Relaxed structures from a DFT study of these cases:
- a 2-atom Cu cluster on Al(111)
- a single Cu adatom on Al(111)
- a 3-atom Cu cluster on Al(111)
- a 4-atom Cu cluster on Al(111)
- a 5-atom Cu cluster on Al(111)
- a 6-atom Cu cluster on Al(111)

They can include metastable forms and reference structures, such as a clean host or a free molecule. Learned potentials proposed many of the starting structures, and made any amorphous part.

A slab (Al64Cu3), relaxed in r2SCAN+rVV10 with the first 32 atoms held:
67
Lattice="11.284 0 0 5.642 9.7722 0 0 0 25.4" pbc="T T F"
Al 1.41 0.814 2
Al 4.232 0.814 2
Al 7.052 0.814 2
Al 9.874 0.814 2
Al 2.821 3.257 2
Al 5.642 3.257 2
Al 8.463 3.257 2
Al 11.284 3.257 2
Al 4.232 5.7 2
Al 7.052 5.7 2
Al 9.874 5.7 2
Al 12.694 5.7 2
Al 5.642 8.143 2
Al 8.463 8.143 2
Al 11.284 8.143 2
Al 14.105 8.143 2
Al 2.821 1.629 4.303
Al 5.642 1.629 4.303
Al 8.463 1.629 4.303
Al 11.284 1.629 4.303
Al 4.232 4.072 4.303
Al 7.052 4.072 4.303
Al 9.874 4.072 4.303
Al 12.694 4.072 4.303
Al 5.642 6.515 4.303
Al 8.463 6.515 4.303
Al 11.284 6.515 4.303
Al 14.105 6.515 4.303
Al 7.052 8.958 4.303
Al 9.874 8.958 4.303
Al 12.694 8.958 4.303
Al 15.516 8.958 4.303
Al 2.82 0.002 6.59
Al 5.637 0.006 6.614
Al 8.457 0.001 6.6
Al 1.42 2.441 6.584
Al 4.22 2.435 6.587
Al 7.036 2.433 6.575
Al 9.91 2.425 6.55
Al 5.638 4.89 6.591
Al 8.466 4.907 6.574
Al 11.283 4.893 6.601
Al 14.1 4.889 6.583
Al 7.056 7.344 6.587
Al 9.868 7.333 6.614
Al 12.686 7.336 6.588
Al 15.511 7.334 6.582
Al 5.651 9.767 6.583
Al 8.564 3.203 8.731
Al 1.41 0.818 8.912
Al 4.203 0.809 8.917
Al 9.907 0.785 8.896
Al 2.806 3.266 8.904
Al 5.56 3.276 8.897
Al 11.329 3.25 8.899
Al 4.2 5.723 8.893
Al 12.697 5.711 8.904
Al 7 5.763 8.9
Al 14.101 8.144 8.901
Al 5.631 8.156 8.9
Al 8.457 8.175 8.916
Al 11.281 8.152 8.928
Al 7.04 0.772 8.969
Al 9.911 5.741 8.967
Cu 7.156 2.606 10.577
Cu 8.39 4.723 10.578
Cu 7.517 3.812 12.518

A slab (Al64Cu3), relaxed in RPBE with the first 32 atoms held:
67
Lattice="11.4993 0 0 5.7497 9.9587 0 0 0 25.8846" pbc="T T F"
Al 1.437 0.83 2.038
Al 4.313 0.83 2.038
Al 7.187 0.83 2.038
Al 10.062 0.83 2.038
Al 2.875 3.319 2.038
Al 5.75 3.319 2.038
Al 8.624 3.319 2.038
Al 11.499 3.319 2.038
Al 4.313 5.809 2.038
Al 7.187 5.809 2.038
Al 10.062 5.809 2.038
Al 12.936 5.809 2.038
Al 5.75 8.298 2.038
Al 8.625 8.298 2.038
Al 11.499 8.298 2.038
Al 14.374 8.298 2.038
Al 2.875 1.66 4.385
Al 5.75 1.66 4.385
Al 8.625 1.66 4.385
Al 11.499 1.66 4.385
Al 4.313 4.15 4.385
Al 7.187 4.15 4.385
Al 10.062 4.15 4.385
Al 12.936 4.15 4.385
Al 5.75 6.639 4.385
Al 8.625 6.639 4.385
Al 11.499 6.639 4.385
Al 14.374 6.639 4.385
Al 7.187 9.129 4.385
Al 10.062 9.129 4.385
Al 12.936 9.129 4.385
Al 15.812 9.129 4.385
Al 0.013 0.021 6.705
Al 2.862 0.021 6.705
Al 5.752 0.001 6.666
Al 8.622 0.001 6.665
Al 4.307 2.493 6.673
Al 7.187 2.487 6.665
Al 10.067 2.493 6.673
Al 12.937 2.492 6.714
Al 5.725 4.981 6.705
Al 8.649 4.98 6.705
Al 11.501 4.979 6.714
Al 14.372 4.978 6.714
Al 4.301 7.448 6.705
Al 10.073 7.448 6.705
Al 7.187 7.469 6.737
Al 12.937 7.463 6.673
Al 7.187 0.83 9
Al 4.338 0.857 9.013
Al 10.036 0.858 9.013
Al 2.876 3.319 9.05
Al 5.739 3.284 9.013
Al 8.635 3.284 9.013
Al 11.498 3.319 9.05
Al 7.187 5.659 8.993
Al 12.937 5.811 9.05
Al 11.536 8.307 9.013
Al 14.337 8.307 9.013
Al 5.62 8.374 8.993
Al 8.754 8.374 8.993
Al 1.437 0.897 9.179
Al 4.255 5.776 9.179
Al 10.12 5.776 9.179
Cu 5.924 6.74 10.825
Cu 8.45 6.74 10.825
Cu 7.188 8.928 10.825

A slab (Al64Cu3), relaxed in PBEsol with the first 32 atoms held:
67
Lattice="11.3542 0 0 5.6771 9.833 0 0 0 25.558" pbc="T T F"
Al 1.419 0.819 2.012
Al 4.258 0.819 2.012
Al 7.096 0.819 2.012
Al 9.935 0.819 2.012
Al 2.838 3.277 2.012
Al 5.677 3.277 2.012
Al 8.516 3.277 2.012
Al 11.354 3.277 2.012
Al 4.258 5.735 2.012
Al 7.096 5.735 2.012
Al 9.935 5.735 2.012
Al 12.773 5.735 2.012
Al 5.677 8.194 2.012
Al 8.516 8.194 2.012
Al 11.354 8.194 2.012
Al 14.193 8.194 2.012
Al 2.838 1.639 4.33
Al 5.677 1.639 4.33
Al 8.516 1.639 4.33
Al 11.354 1.639 4.33
Al 4.258 4.097 4.33
Al 7.096 4.097 4.33
Al 9.935 4.097 4.33
Al 12.773 4.097 4.33
Al 5.677 6.556 4.33
Al 8.516 6.556 4.33
Al 11.354 6.556 4.33
Al 14.193 6.556 4.33
Al 7.096 9.014 4.33
Al 9.935 9.014 4.33
Al 12.773 9.014 4.33
Al 15.613 9.014 4.33
Al 2.828 0.027 6.621
Al 5.68 0.002 6.594
Al 8.512 0.002 6.593
Al 11.365 0.027 6.621
Al 4.253 2.461 6.602
Al 7.096 2.454 6.594
Al 9.94 2.461 6.602
Al 12.774 2.464 6.642
Al 5.649 4.913 6.621
Al 8.544 4.912 6.621
Al 11.359 4.914 6.642
Al 14.188 4.914 6.642
Al 7.096 7.375 6.641
Al 9.953 7.353 6.621
Al 12.773 7.369 6.602
Al 15.594 7.353 6.621
Al 4.282 0.847 8.921
Al 7.096 0.819 8.906
Al 9.91 0.847 8.921
Al 5.665 3.242 8.921
Al 8.527 3.242 8.921
Al 7.097 5.582 8.86
Al 11.39 8.201 8.921
Al 14.156 8.201 8.921
Al 5.543 8.272 8.86
Al 8.649 8.271 8.86
Al 2.839 3.277 8.955
Al 11.353 3.277 8.954
Al 12.773 5.737 8.954
Al 1.419 0.882 9.073
Al 4.204 5.705 9.074
Al 9.989 5.705 9.073
Cu 5.877 6.671 10.628
Cu 8.317 6.671 10.628
Cu 7.096 8.784 10.628

A slab (Al64Cu3), relaxed in RPBE with the first 32 atoms held:
67
Lattice="11.4993 0 0 5.7497 9.9587 0 0 0 25.8846" pbc="T T F"
Al 1.437 0.83 2.038
Al 4.313 0.83 2.038
Al 7.187 0.83 2.038
Al 10.062 0.83 2.038
Al 2.875 3.319 2.038
Al 5.75 3.319 2.038
Al 8.624 3.319 2.038
Al 11.499 3.319 2.038
Al 4.313 5.809 2.038
Al 7.187 5.809 2.038
Al 10.062 5.809 2.038
Al 12.936 5.809 2.038
Al 5.75 8.298 2.038
Al 8.625 8.298 2.038
Al 11.499 8.298 2.038
Al 14.374 8.298 2.038
Al 2.875 1.66 4.385
Al 5.75 1.66 4.385
Al 8.625 1.66 4.385
Al 11.499 1.66 4.385
Al 4.313 4.15 4.385
Al 7.187 4.15 4.385
Al 10.062 4.15 4.385
Al 12.936 4.15 4.385
Al 5.75 6.639 4.385
Al 8.625 6.639 4.385
Al 11.499 6.639 4.385
Al 14.374 6.639 4.385
Al 7.187 9.129 4.385
Al 10.062 9.129 4.385
Al 12.936 9.129 4.385
Al 15.812 9.129 4.385
Al 2.874 0.001 6.69
Al 5.747 0.005 6.721
Al 8.616 0.001 6.706
Al 1.446 2.485 6.683
Al 4.3 2.479 6.691
Al 7.171 2.477 6.698
Al 10.097 2.47 6.66
Al 5.745 4.982 6.698
Al 8.628 4.999 6.698
Al 11.494 4.987 6.707
Al 14.368 4.983 6.681
Al 7.191 7.484 6.692
Al 10.056 7.47 6.721
Al 12.925 7.476 6.686
Al 15.806 7.473 6.681
Al 5.758 9.953 6.683
Al 8.733 3.257 8.898
Al 1.436 0.831 9.046
Al 10.096 0.795 9.032
Al 2.856 3.327 9.034
Al 11.546 3.309 9.033
Al 4.271 5.834 9.022
Al 12.935 5.819 9.033
Al 5.735 8.31 9.034
Al 14.365 8.297 9.033
Al 4.282 0.822 9.055
Al 7.171 0.776 9.134
Al 5.654 3.344 9.052
Al 7.12 5.876 9.054
Al 10.104 5.853 9.132
Al 8.616 8.328 9.055
Al 11.493 8.305 9.063
Cu 7.274 2.644 10.778
Cu 8.544 4.83 10.779
Cu 7.603 3.914 12.78

A slab (Al64Cu3), relaxed in PBEsol with the first 32 atoms held:
67
Lattice="11.3542 0 0 5.6771 9.833 0 0 0 25.558" pbc="T T F"
Al 1.419 0.819 2.012
Al 4.258 0.819 2.012
Al 7.096 0.819 2.012
Al 9.935 0.819 2.012
Al 2.838 3.277 2.012
Al 5.677 3.277 2.012
Al 8.516 3.277 2.012
Al 11.354 3.277 2.012
Al 4.258 5.735 2.012
Al 7.096 5.735 2.012
Al 9.935 5.735 2.012
Al 12.773 5.735 2.012
Al 5.677 8.194 2.012
Al 8.516 8.194 2.012
Al 11.354 8.194 2.012
Al 14.193 8.194 2.012
Al 2.838 1.639 4.33
Al 5.677 1.639 4.33
Al 8.516 1.639 4.33
Al 11.354 1.639 4.33
Al 4.258 4.097 4.33
Al 7.096 4.097 4.33
Al 9.935 4.097 4.33
Al 12.773 4.097 4.33
Al 5.677 6.556 4.33
Al 8.516 6.556 4.33
Al 11.354 6.556 4.33
Al 14.193 6.556 4.33
Al 7.096 9.014 4.33
Al 9.935 9.014 4.33
Al 12.773 9.014 4.33
Al 15.613 9.014 4.33
Al 0.003 0.001 6.612
Al 2.835 0.003 6.611
Al 5.683 0.005 6.636
Al 8.508 0.003 6.636
Al 4.23 2.443 6.587
Al 7.096 2.45 6.629
Al 9.96 2.444 6.585
Al 1.42 2.456 6.611
Al 2.845 4.921 6.637
Al 5.669 4.921 6.627
Al 8.523 4.921 6.629
Al 11.348 4.921 6.636
Al 4.257 7.367 6.637
Al 7.096 7.406 6.587
Al 9.934 7.368 6.636
Al 12.772 7.376 6.606
Al 1.417 0.821 8.945
Al 4.224 0.789 8.942
Al 9.964 0.789 8.942
Al 5.54 3.202 8.851
Al 8.651 3.2 8.855
Al 2.791 3.268 8.948
Al 11.395 3.267 8.942
Al 12.766 5.745 8.937
Al 7.094 5.893 8.85
Al 5.661 8.24 8.948
Al 8.526 8.239 8.943
Al 11.355 8.194 8.942
Al 14.181 8.196 8.937
Al 7.097 0.774 9.059
Al 4.206 5.765 9.055
Al 9.975 5.758 9.057
Cu 7.09 2.692 10.616
Cu 5.867 4.808 10.608
Cu 8.312 4.805 10.616

A slab (Al64Cu4), relaxed in r2SCAN+rVV10 with the first 32 atoms held:
68
Lattice="11.284 0 0 5.642 9.7722 0 0 0 25.4" pbc="T T F"
Al 1.41 0.814 2
Al 4.232 0.814 2
Al 7.052 0.814 2
Al 9.874 0.814 2
Al 2.821 3.257 2
Al 5.642 3.257 2
Al 8.463 3.257 2
Al 11.284 3.257 2
Al 4.232 5.7 2
Al 7.052 5.7 2
Al 9.874 5.7 2
Al 12.694 5.7 2
Al 5.642 8.143 2
Al 8.463 8.143 2
Al 11.284 8.143 2
Al 14.105 8.143 2
Al 2.821 1.629 4.303
Al 5.642 1.629 4.303
Al 8.463 1.629 4.303
Al 11.284 1.629 4.303
Al 4.232 4.072 4.303
Al 7.052 4.072 4.303
Al 9.874 4.072 4.303
Al 12.694 4.072 4.303
Al 5.642 6.515 4.303
Al 8.463 6.515 4.303
Al 11.284 6.515 4.303
Al 14.105 6.515 4.303
Al 7.052 8.958 4.303
Al 9.874 8.958 4.303
Al 12.694 8.958 4.303
Al 15.516 8.958 4.303
Al 5.642 0.001 6.589
Al 7.056 2.443 6.612
Al 4.237 2.451 6.561
Al 9.873 2.49 6.579
Al 12.692 2.469 6.59
Al 5.639 4.879 6.561
Al 8.464 4.887 6.588
Al 11.28 4.902 6.601
Al 14.099 4.891 6.569
Al 7.071 7.325 6.602
Al 9.865 7.336 6.615
Al 12.68 7.328 6.601
Al 15.492 7.322 6.59
Al 5.688 9.749 6.558
Al 8.477 9.761 6.604
Al 14.065 9.752 6.579
Al 9.902 0.799 8.648
Al 4.26 0.84 8.895
Al 1.532 0.918 8.865
Al 2.848 3.297 8.878
Al 5.634 3.267 8.884
Al 4.213 5.664 8.876
Al 7.047 5.667 8.89
Al 9.861 5.719 8.911
Al 12.687 5.708 8.905
Al 5.616 7.992 8.863
Al 11.263 8.147 8.915
Al 7.011 0.814 8.964
Al 8.448 3.295 8.964
Al 11.288 3.331 8.994
Al 8.476 8.139 9.034
Al 14.044 8.109 8.995
Cu 8.716 1.48 10.598
Cu 11.185 1.464 10.623
Cu 6.796 9.109 10.628
Cu 15.614 9.127 10.624

A slab (Al64Cu4), relaxed in r2SCAN+rVV10 with the first 32 atoms held:
68
Lattice="11.284 0 0 5.642 9.7722 0 0 0 25.4" pbc="T T F"
Al 1.41 0.814 2
Al 4.232 0.814 2
Al 7.052 0.814 2
Al 9.874 0.814 2
Al 2.821 3.257 2
Al 5.642 3.257 2
Al 8.463 3.257 2
Al 11.284 3.257 2
Al 4.232 5.7 2
Al 7.052 5.7 2
Al 9.874 5.7 2
Al 12.694 5.7 2
Al 5.642 8.143 2
Al 8.463 8.143 2
Al 11.284 8.143 2
Al 14.105 8.143 2
Al 2.821 1.629 4.303
Al 5.642 1.629 4.303
Al 8.463 1.629 4.303
Al 11.284 1.629 4.303
Al 4.232 4.072 4.303
Al 7.052 4.072 4.303
Al 9.874 4.072 4.303
Al 12.694 4.072 4.303
Al 5.642 6.515 4.303
Al 8.463 6.515 4.303
Al 11.284 6.515 4.303
Al 14.105 6.515 4.303
Al 7.052 8.958 4.303
Al 9.874 8.958 4.303
Al 12.694 8.958 4.303
Al 15.516 8.958 4.303
Al 4.271 2.418 6.541
Al 14.103 4.933 6.541
Al 2.821 0.005 6.624
Al 8.47 0.004 6.581
Al 11.284 0.011 6.601
Al 7.086 2.43 6.57
Al 9.883 2.439 6.601
Al 12.662 2.425 6.565
Al 5.652 4.892 6.61
Al 8.458 4.889 6.606
Al 11.289 4.884 6.624
Al 7.052 7.323 6.606
Al 9.87 7.328 6.583
Al 12.694 7.337 6.602
Al 15.521 7.365 6.569
Al 11.29 9.769 6.602
Al 2.844 3.271 8.625
Al 5.759 3.158 8.841
Al 4.202 5.851 8.841
Al 7.086 0.778 8.901
Al 9.858 0.806 8.911
Al 8.499 3.238 8.912
Al 9.851 5.704 8.909
Al 8.454 8.123 8.909
Al 11.272 8.137 8.91
Al 5.643 8.184 8.912
Al 14.09 8.191 8.901
Al 4.249 0.743 8.98
Al 1.388 0.775 8.965
Al 11.24 3.259 8.967
Al 7.058 5.704 9.005
Al 12.641 5.753 8.98
Cu 1.67 2.591 10.582
Cu 4.134 2.611 10.592
Cu 2.916 4.717 10.592
Cu 5.385 4.739 10.604

A slab (Al64Cu4), relaxed in r2SCAN+rVV10 with the first 32 atoms held:
68
Lattice="11.284 0 0 5.642 9.7722 0 0 0 25.4" pbc="T T F"
Al 1.41 0.814 2
Al 4.232 0.814 2
Al 7.052 0.814 2
Al 9.874 0.814 2
Al 2.821 3.257 2
Al 5.642 3.257 2
Al 8.463 3.257 2
Al 11.284 3.257 2
Al 4.232 5.7 2
Al 7.052 5.7 2
Al 9.874 5.7 2
Al 12.694 5.7 2
Al 5.642 8.143 2
Al 8.463 8.143 2
Al 11.284 8.143 2
Al 14.105 8.143 2
Al 2.821 1.629 4.303
Al 5.642 1.629 4.303
Al 8.463 1.629 4.303
Al 11.284 1.629 4.303
Al 4.232 4.072 4.303
Al 7.052 4.072 4.303
Al 9.874 4.072 4.303
Al 12.694 4.072 4.303
Al 5.642 6.515 4.303
Al 8.463 6.515 4.303
Al 11.284 6.515 4.303
Al 14.105 6.515 4.303
Al 7.052 8.958 4.303
Al 9.874 8.958 4.303
Al 12.694 8.958 4.303
Al 15.516 8.958 4.303
Al 8.464 0.001 6.607
Al 1.412 2.444 6.567
Al 4.231 2.444 6.567
Al 7.065 2.471 6.598
Al 9.864 2.47 6.599
Al 2.821 4.886 6.567
Al 5.65 4.891 6.58
Al 8.464 4.891 6.611
Al 11.277 4.891 6.581
Al 4.261 7.326 6.598
Al 7.057 7.328 6.611
Al 9.87 7.327 6.611
Al 12.666 7.326 6.599
Al 11.267 9.749 6.599
Al 5.66 9.751 6.6
Al 8.464 9.764 6.581
Al 6.933 0.884 8.835
Al 9.997 0.886 8.837
Al 14.106 8.005 8.836
Al 1.448 0.823 8.892
Al 4.198 0.822 8.89
Al 2.823 3.259 8.877
Al 5.62 3.285 8.889
Al 11.31 3.286 8.892
Al 4.245 5.668 8.889
Al 7.054 5.702 8.913
Al 9.875 5.702 8.917
Al 12.684 5.668 8.891
Al 8.464 8.145 8.917
Al 8.465 3.31 9.026
Al 5.688 8.119 9.026
Al 11.241 8.119 9.026
Cu 8.464 1.439 10.639
Cu 12.86 9.054 10.639
Cu 15.351 9.054 10.639
Cu 8.464 0.001 12.518

A slab (Al64Cu4), relaxed in r2SCAN+rVV10 with the first 32 atoms held:
68
Lattice="11.284 0 0 5.642 9.7722 0 0 0 25.4" pbc="T T F"
Al 1.41 0.814 2
Al 4.232 0.814 2
Al 7.052 0.814 2
Al 9.874 0.814 2
Al 2.821 3.257 2
Al 5.642 3.257 2
Al 8.463 3.257 2
Al 11.284 3.257 2
Al 4.232 5.7 2
Al 7.052 5.7 2
Al 9.874 5.7 2
Al 12.694 5.7 2
Al 5.642 8.143 2
Al 8.463 8.143 2
Al 11.284 8.143 2
Al 14.105 8.143 2
Al 2.821 1.629 4.303
Al 5.642 1.629 4.303
Al 8.463 1.629 4.303
Al 11.284 1.629 4.303
Al 4.232 4.072 4.303
Al 7.052 4.072 4.303
Al 9.874 4.072 4.303
Al 12.694 4.072 4.303
Al 5.642 6.515 4.303
Al 8.463 6.515 4.303
Al 11.284 6.515 4.303
Al 14.105 6.515 4.303
Al 7.052 8.958 4.303
Al 9.874 8.958 4.303
Al 12.694 8.958 4.303
Al 15.516 8.958 4.303
Al 0.005 0.004 6.63
Al 2.825 0.005 6.574
Al 5.645 0.004 6.63
Al 8.467 0.051 6.585
Al 1.417 2.444 6.574
Al 4.234 2.445 6.574
Al 7.053 2.449 6.594
Al 9.882 2.447 6.594
Al 2.826 4.887 6.629
Al 5.646 4.884 6.594
Al 8.467 4.889 6.595
Al 11.288 4.884 6.594
Al 4.277 7.308 6.585
Al 7.06 7.335 6.594
Al 9.874 7.334 6.594
Al 12.657 7.308 6.584
Al 14.112 8.148 8.659
Al 1.433 0.828 8.897
Al 4.222 0.827 8.896
Al 2.827 3.243 8.896
Al 5.643 3.259 8.909
Al 8.469 3.279 8.905
Al 11.296 3.259 8.908
Al 7.074 5.696 8.905
Al 9.866 5.697 8.906
Al 8.47 8.154 8.909
Al 7.034 0.877 8.972
Al 9.906 0.876 8.975
Al 4.275 5.655 8.971
Al 12.665 5.654 8.973
Al 5.713 8.142 8.973
Al 11.23 8.141 8.974
Cu 14.111 6.716 10.634
Cu 12.874 8.866 10.634
Cu 15.354 8.862 10.635
Cu 14.112 8.148 12.521

A slab (Al64Cu4), relaxed in RPBE with the first 32 atoms held:
68
Lattice="11.4993 0 0 5.7497 9.9587 0 0 0 25.8846" pbc="T T F"
Al 1.437 0.83 2.038
Al 4.313 0.83 2.038
Al 7.187 0.83 2.038
Al 10.062 0.83 2.038
Al 2.875 3.319 2.038
Al 5.75 3.319 2.038
Al 8.624 3.319 2.038
Al 11.499 3.319 2.038
Al 4.313 5.809 2.038
Al 7.187 5.809 2.038
Al 10.062 5.809 2.038
Al 12.936 5.809 2.038
Al 5.75 8.298 2.038
Al 8.625 8.298 2.038
Al 11.499 8.298 2.038
Al 14.374 8.298 2.038
Al 2.875 1.66 4.385
Al 5.75 1.66 4.385
Al 8.625 1.66 4.385
Al 11.499 1.66 4.385
Al 4.313 4.15 4.385
Al 7.187 4.15 4.385
Al 10.062 4.15 4.385
Al 12.936 4.15 4.385
Al 5.75 6.639 4.385
Al 8.625 6.639 4.385
Al 11.499 6.639 4.385
Al 14.374 6.639 4.385
Al 7.187 9.129 4.385
Al 10.062 9.129 4.385
Al 12.936 9.129 4.385
Al 15.812 9.129 4.385
Al 5.75 0.002 6.69
Al 4.319 2.495 6.662
Al 7.192 2.487 6.727
Al 10.06 2.535 6.7
Al 12.929 2.512 6.702
Al 5.748 4.971 6.662
Al 8.623 4.978 6.69
Al 11.492 4.992 6.7
Al 14.369 4.982 6.664
Al 7.206 7.467 6.717
Al 10.048 7.477 6.717
Al 12.922 7.469 6.7
Al 15.788 7.465 6.702
Al 5.793 9.934 6.679
Al 8.636 9.944 6.717
Al 14.334 9.937 6.7
Al 10.09 0.813 8.806
Al 1.57 0.938 9.026
Al 4.341 0.854 9.022
Al 5.74 3.325 9.017
Al 2.902 3.359 9.002
Al 4.292 5.767 9.002
Al 7.182 5.772 9.022
Al 10.049 5.828 9.045
Al 12.927 5.815 9.022
Al 5.723 8.131 9.025
Al 11.476 8.301 9.045
Al 7.135 0.825 9.121
Al 8.604 3.366 9.122
Al 11.501 3.403 9.15
Al 8.649 8.285 9.19
Al 14.302 8.258 9.15
Cu 8.855 1.523 10.801
Cu 11.408 1.503 10.822
Cu 6.954 9.264 10.83
Cu 15.903 9.285 10.823

A slab (Al64Cu4), relaxed in PBEsol with the first 32 atoms held:
68
Lattice="11.3542 0 0 5.6771 9.833 0 0 0 25.558" pbc="T T F"
Al 1.419 0.819 2.012
Al 4.258 0.819 2.012
Al 7.096 0.819 2.012
Al 9.935 0.819 2.012
Al 2.838 3.277 2.012
Al 5.677 3.277 2.012
Al 8.516 3.277 2.012
Al 11.354 3.277 2.012
Al 4.258 5.735 2.012
Al 7.096 5.735 2.012
Al 9.935 5.735 2.012
Al 12.773 5.735 2.012
Al 5.677 8.194 2.012
Al 8.516 8.194 2.012
Al 11.354 8.194 2.012
Al 14.193 8.194 2.012
Al 2.838 1.639 4.33
Al 5.677 1.639 4.33
Al 8.516 1.639 4.33
Al 11.354 1.639 4.33
Al 4.258 4.097 4.33
Al 7.096 4.097 4.33
Al 9.935 4.097 4.33
Al 12.773 4.097 4.33
Al 5.677 6.556 4.33
Al 8.516 6.556 4.33
Al 11.354 6.556 4.33
Al 14.193 6.556 4.33
Al 7.096 9.014 4.33
Al 9.935 9.014 4.33
Al 12.773 9.014 4.33
Al 15.613 9.014 4.33
Al 5.676 0.002 6.619
Al 4.265 2.465 6.589
Al 9.933 2.51 6.612
Al 12.767 2.486 6.621
Al 5.675 4.908 6.589
Al 8.514 4.916 6.619
Al 11.347 4.931 6.629
Al 14.187 4.92 6.592
Al 7.117 7.369 6.639
Al 9.921 7.383 6.646
Al 12.758 7.374 6.629
Al 15.585 7.367 6.621
Al 5.727 9.805 6.584
Al 8.531 9.819 6.638
Al 14.147 9.809 6.612
Al 7.101 2.455 6.652
Al 9.973 0.796 8.665
Al 4.288 0.842 8.931
Al 1.556 0.939 8.907
Al 2.865 3.32 8.908
Al 5.67 3.28 8.922
Al 4.234 5.691 8.908
Al 7.092 5.696 8.931
Al 12.76 5.743 8.931
Al 5.642 8.015 8.907
Al 11.326 8.197 8.95
Al 7.051 0.812 9.026
Al 8.499 3.318 9.027
Al 9.919 5.758 8.95
Al 11.351 3.359 9.055
Al 8.526 8.188 9.097
Al 14.12 8.157 9.056
Cu 8.786 1.48 10.618
Cu 11.254 1.463 10.641
Cu 6.825 9.17 10.64
Cu 15.714 9.187 10.641

A slab (Al64Cu4), relaxed in RPBE with the first 32 atoms held:
68
Lattice="11.4993 0 0 5.7497 9.9587 0 0 0 25.8846" pbc="T T F"
Al 1.437 0.83 2.038
Al 4.313 0.83 2.038
Al 7.187 0.83 2.038
Al 10.062 0.83 2.038
Al 2.875 3.319 2.038
Al 5.75 3.319 2.038
Al 8.624 3.319 2.038
Al 11.499 3.319 2.038
Al 4.313 5.809 2.038
Al 7.187 5.809 2.038
Al 10.062 5.809 2.038
Al 12.936 5.809 2.038
Al 5.75 8.298 2.038
Al 8.625 8.298 2.038
Al 11.499 8.298 2.038
Al 14.374 8.298 2.038
Al 2.875 1.66 4.385
Al 5.75 1.66 4.385
Al 8.625 1.66 4.385
Al 11.499 1.66 4.385
Al 4.313 4.15 4.385
Al 7.187 4.15 4.385
Al 10.062 4.15 4.385
Al 12.936 4.15 4.385
Al 5.75 6.639 4.385
Al 8.625 6.639 4.385
Al 11.499 6.639 4.385
Al 14.374 6.639 4.385
Al 7.187 9.129 4.385
Al 10.062 9.129 4.385
Al 12.936 9.129 4.385
Al 15.812 9.129 4.385
Al 8.625 0 6.727
Al 1.438 2.49 6.667
Al 4.311 2.49 6.667
Al 7.202 2.519 6.708
Al 10.047 2.519 6.708
Al 2.875 4.979 6.667
Al 5.757 4.984 6.677
Al 8.625 4.982 6.714
Al 11.492 4.984 6.677
Al 4.345 7.468 6.708
Al 7.189 7.468 6.714
Al 10.06 7.468 6.714
Al 12.904 7.468 6.708
Al 5.767 9.932 6.709
Al 8.624 9.95 6.677
Al 11.481 9.931 6.708
Al 1.477 0.837 9.018
Al 4.273 0.837 9.018
Al 7.05 0.909 8.983
Al 10.2 0.91 8.985
Al 2.875 3.32 9.007
Al 5.725 3.35 9.017
Al 11.525 3.351 9.018
Al 4.326 5.772 9.017
Al 7.188 5.81 9.05
Al 12.923 5.772 9.018
Al 14.374 8.14 8.984
Al 10.061 5.81 9.05
Al 8.625 8.299 9.05
Al 8.625 3.389 9.179
Al 5.81 8.265 9.179
Al 11.439 8.264 9.179
Cu 8.624 1.483 10.819
Cu 13.089 9.217 10.82
Cu 15.658 9.217 10.819
Cu 8.624 0 12.766

A slab (Al64Cu4), relaxed in PBEsol with the first 32 atoms held:
68
Lattice="11.3542 0 0 5.6771 9.833 0 0 0 25.558" pbc="T T F"
Al 1.419 0.819 2.012
Al 4.258 0.819 2.012
Al 7.096 0.819 2.012
Al 9.935 0.819 2.012
Al 2.838 3.277 2.012
Al 5.677 3.277 2.012
Al 8.516 3.277 2.012
Al 11.354 3.277 2.012
Al 4.258 5.735 2.012
Al 7.096 5.735 2.012
Al 9.935 5.735 2.012
Al 12.773 5.735 2.012
Al 5.677 8.194 2.012
Al 8.516 8.194 2.012
Al 11.354 8.194 2.012
Al 14.193 8.194 2.012
Al 2.838 1.639 4.33
Al 5.677 1.639 4.33
Al 8.516 1.639 4.33
Al 11.354 1.639 4.33
Al 4.258 4.097 4.33
Al 7.096 4.097 4.33
Al 9.935 4.097 4.33
Al 12.773 4.097 4.33
Al 5.677 6.556 4.33
Al 8.516 6.556 4.33
Al 11.354 6.556 4.33
Al 14.193 6.556 4.33
Al 7.096 9.014 4.33
Al 9.935 9.014 4.33
Al 12.773 9.014 4.33
Al 15.613 9.014 4.33
Al 8.516 0 6.639
Al 1.42 2.459 6.594
Al 4.257 2.459 6.594
Al 7.11 2.49 6.628
Al 9.922 2.49 6.628
Al 2.839 4.916 6.594
Al 5.684 4.921 6.606
Al 8.516 4.92 6.641
Al 11.347 4.921 6.606
Al 4.292 7.371 6.628
Al 7.099 7.373 6.641
Al 9.932 7.373 6.641
Al 12.74 7.371 6.628
Al 5.698 9.806 6.628
Al 8.516 9.825 6.606
Al 11.333 9.806 6.628
Al 1.457 0.825 8.925
Al 4.22 0.824 8.924
Al 6.958 0.899 8.865
Al 10.074 0.9 8.866
Al 2.839 3.278 8.909
Al 5.654 3.308 8.924
Al 11.378 3.308 8.924
Al 4.272 5.701 8.924
Al 12.759 5.701 8.924
Al 14.193 8.034 8.866
Al 7.097 5.736 8.953
Al 9.934 5.736 8.953
Al 8.515 8.194 8.953
Al 8.516 3.34 9.076
Al 5.731 8.164 9.076
Al 11.3 8.163 9.076
Cu 8.515 1.44 10.643
Cu 12.945 9.113 10.643
Cu 15.44 9.113 10.644
Cu 8.515 0 12.52
